Relaxed structures from a DFT study of a regular O atom near the interface of amorphous SiO2 on amorphous InGaZnO4

They can include metastable forms and reference structures, such as a clean host or a free molecule. Learned potentials proposed many of the starting structures, and made any amorphous part.

A reaction's end (Ga20HIn20O150Si35Zn20, charge +1), relaxed in HSE06:
246
Lattice="11 0 0 0 11 0 0 0 26.3236" pbc="T T T"
O 6.87 4.573 0.017
Si 9.299 10.112 0.063
O 4.72 10.343 0.056
O 7.608 9.997 0.178
O 9.746 0.589 0.333
O 6.694 1.93 0.426
Zn 8.839 2.183 0.547
Zn 0.455 5.848 0.498
O 1.571 7.526 0.512
O 4.628 3.809 0.557
Ga 6.258 0.186 0.702
O 2.157 2.507 0.685
O 2.087 10.438 0.808
In 5.402 5.837 0.918
O 9.557 6.105 0.948
O 6.657 7.491 1.112
O 10.009 9.115 1.155
In 8.642 7.649 1.832
Zn 3.019 3.894 1.923
Ga 0.956 8.803 1.864
O 9.095 3.315 2.091
O 1.104 4.789 2.105
In 1.933 1.042 2.17
O 6.059 10.83 2.478
O 4.343 5.47 2.693
Zn 4.63 9.434 2.697
Ga 10.74 3.669 2.772
O 2.753 8.524 2.83
O 0.005 7.574 3.068
O 0.46 2.059 3.242
O 6 2.916 3.199
O 0.749 10.287 3.152
O 3.528 10.986 3.336
O 3.134 2.562 3.39
Zn 7.883 2.637 3.382
O 8.179 8.602 3.6
Zn 3.702 7.065 3.743
Ga 5.566 4.584 3.808
Zn 0.874 5.987 3.767
Zn 7.494 10.378 3.783
O 7.025 5.689 3.935
In 5.079 1.239 3.983
O 8.57 0.97 4.127
Ga 2.27 9.898 4.152
O 5.169 8.293 4.283
O 10.438 4.63 4.391
In 10.647 0.683 4.574
In 9.979 8.278 4.735
Zn 6.889 7.481 4.822
O 2.428 6.209 4.906
Ga 2.552 2.199 5.118
In 8.551 5.078 5.299
O 6.305 10.965 5.273
O 1.697 0.569 5.394
O 7.463 3.315 5.482
O 4.789 4.597 5.516
O 2.607 9.079 5.723
O 10.067 10.041 5.713
O 4.226 1.826 5.82
O 8.629 7.06 5.811
Zn 5.174 9.376 5.959
O 0.194 7.213 6.119
In 7.994 1.315 6.23
O 10.154 1.967 6.2
O 1.886 3.592 6.153
Zn 10.924 3.767 6.211
Ga 3.106 5.011 6.222
Ga 1.919 7.583 6.516
Ga 5.946 3.693 6.636
O 6.311 8.047 7.014
O 9.573 4.886 7.23
In 2.124 10.562 7.284
O 6.237 2.048 7.418
O 2.934 6.372 7.436
Ga 4.684 1.056 7.535
Ga 10.022 6.738 7.49
O 4.332 10.225 7.498
Zn 10.057 9.969 7.637
O 6.69 4.974 7.759
O 8.008 10.809 7.814
O 3.855 4.007 8.034
Ga 7.544 8.983 7.97
O 2.915 1.328 8.151
Zn 10.515 1.775 8.183
O 9.246 8.285 8.24
O 1.633 8.697 8.209
O 0.391 0.085 8.405
O 8.66 2.283 8.354
Zn 5.872 6.707 8.521
Ga 2.413 2.974 8.64
Ga 7.975 3.989 8.691
H 3.972 4.699 8.706
O 0.634 3.319 8.82
O 0.316 6.304 8.845
Ga 7.332 1.139 9.215
O 5.407 0.733 9.441
In 2.29 7.035 9.411
O 4.379 7.671 9.484
In 4.792 9.68 9.61
Ga 10.794 4.769 9.655
O 6.854 9.049 9.683
O 6.869 3.037 9.944
O 8.96 4.932 9.94
Zn 0.938 9.573 9.965
Zn 5.078 2.579 10.328
O 3.145 2.819 10.427
O 3.348 5.618 10.539
O 6.324 6.191 10.48
O 2.909 10.134 10.516
O 10.336 10.213 10.827
O 7.921 0.553 10.888
In 8.398 9.438 11.022
In 2.731 0.955 11.236
O 1.418 8.002 11.206
O 0.535 4.941 11.346
Ga 7.91 5.784 11.267
Ga 4.724 6.673 11.257
O 9.738 2.49 11.44
Zn 2.423 4.308 11.546
O 8.946 7.25 11.717
Ga 10.369 0.795 11.802
In 7.734 2.519 11.853
O 1.049 1.527 12.154
O 5.635 2.222 12.186
O 4.636 8.363 12.154
In 0.111 6.845 12.375
Zn 10.589 3.765 12.617
O 7.508 4.527 12.566
In 2.658 8.7 12.928
O 7.513 9.372 12.909
O 4.491 5.577 13.069
O 3.483 1.091 13.179
O 9.843 10.934 13.403
Si 5.045 1.436 13.507
O 2.392 4.061 13.485
O 2.108 6.715 13.5
O 10.15 5.437 13.643
Zn 8.485 7.817 13.65
Ga 5.692 9.069 13.572
O 5.828 0.026 13.675
O 10.381 8.307 13.742
Zn 7.823 0.09 13.846
O 1.335 10.056 13.756
Si 3.079 5.49 13.947
O 8.171 2.003 14.016
In 5.962 4.258 13.951
In 1.794 2.037 14.133
O 10.786 2.683 14.219
Si 10.797 9.815 14.152
O 6.596 7.656 14.475
O 4.039 9.102 14.61
O 5.18 2.522 14.66
Si 9.381 2.504 15.004
Si 9.718 5.38 15.201
O 8.98 3.982 15.537
O 3.439 5.521 15.513
O 8.637 6.594 15.457
O 6.347 5.24 15.632
Si 6.99 6.671 15.711
O 10.343 10.002 15.712
O 2.094 1.944 16.076
O 0.017 5.575 16.12
O 9.651 1.507 16.237
Si 4.031 9.614 16.162
O 5.342 10.543 16.303
O 7.855 10.713 16.445
O 2.717 10.436 16.578
Si 9.462 10.962 16.663
O 4.364 3.638 17.097
Si 3.588 5.032 17.056
O 6.662 7.348 17.13
Si 2.446 0.913 17.23
O 4.231 8.397 17.184
Si 6.483 0.117 17.265
O 6.277 1.711 17.437
O 2.078 4.91 17.641
Si 0.558 5.456 17.629
Si 5.263 7.423 17.948
Si 4.933 2.447 18.002
O 4.462 6.028 17.991
O 3.766 1.332 18.087
O 9.867 10.718 18.192
O 1.237 0.827 18.288
O 0.526 6.953 18.251
O 10.572 4.495 18.478
O 6.464 10.435 18.726
Si 10.859 0.654 19.077
O 10.045 2.032 19.279
O 5.728 8.001 19.394
O 5.325 3.038 19.459
O 2.552 8.069 19.579
Si 1.108 7.345 19.695
Si 10.314 3.539 19.753
Si 5.843 9.547 19.918
O 4.309 9.913 20.298
O 3.089 3.977 20.457
O 1.298 5.99 20.537
O 0.125 8.36 20.478
O 0.163 10.989 20.502
O 0.622 3.485 20.687
Si 4.668 3.816 20.695
O 9.074 4.083 20.661
Si 3.285 8.792 20.835
O 5.234 5.326 20.871
Si 1.735 4.552 21.093
Si 0.562 9.675 21.33
O 6.684 9.775 21.264
O 3.992 7.628 21.726
O 2.141 9.564 21.67
O 4.922 2.988 22.055
Si 4.972 6.389 22.058
Si 8.784 3.957 22.244
O 6.424 6.961 22.419
O 7.507 3.023 22.516
O 1.878 4.736 22.686
O 10.822 9.735 22.741
O 8.847 8.026 22.815
Si 6.742 10.369 22.782
O 6.064 0.829 22.904
Si 6.088 2.427 23.009
O 10.124 3.427 22.97
O 8.495 5.404 22.96
O 8.329 10.597 23.068
Si 7.811 6.863 23.189
O 4.336 5.557 23.321
Si 9.401 9.443 23.393
O 6.087 9.376 23.849
Si 2.891 5.057 23.884
O 5.775 2.904 24.53
Si 10.535 3.466 24.535
O 2.355 6.335 24.747
O 0.697 2.379 24.802
O 2.946 3.685 24.758
O 7.554 6.898 24.801
O 9.63 9.382 24.982
O 2.932 0.912 25.094
O 10.865 4.957 25.125
O 2.83 9.094 25.061
O 9.1 3.214 25.286
Si 2.209 2.368 25.393
In 8.688 5.287 25.634
In 6.2 8.452 25.615
Si 2.762 7.588 25.695
Si 3.129 10.484 25.878
Si 5.935 3.246 26.097
O 4.315 7.3 26.169
